Relaxed point defects in Nb4N3 (I4/mmm)

Each is one defect in a periodic cell, named by the atoms that it adds and removes. Nearby atoms may have rearranged, and its site needn't be the most stable one. Unless it was free, the lattice is the bulk crystal's, which may come from another functional.

One interstitial H atom (HN6Nb8), relaxed in r2SCAN with the lattice free:
15
Lattice="2.1982 -2.1982 -4.3236 0 0 -8.6471 4.3959 4.3959 0" pbc="T T T"
N 2.322 -0.078 -10.883
N 4.523 2.122 -10.883
N 0.126 -0.077 -8.721
Nb 2.319 -0.075 -8.721
H 2.324 2.121 -8.721
Nb 4.52 2.126 -8.721
N 2.322 -0.078 -6.559
Nb 2.324 2.121 -6.627
N 4.523 2.122 -6.559
Nb 0.126 -0.077 -6.471
Nb 2.326 -0.082 -4.397
N 2.324 2.121 -4.397
Nb 4.526 2.119 -4.397
Nb 0.126 -0.077 -2.324
Nb 2.324 2.121 -2.168
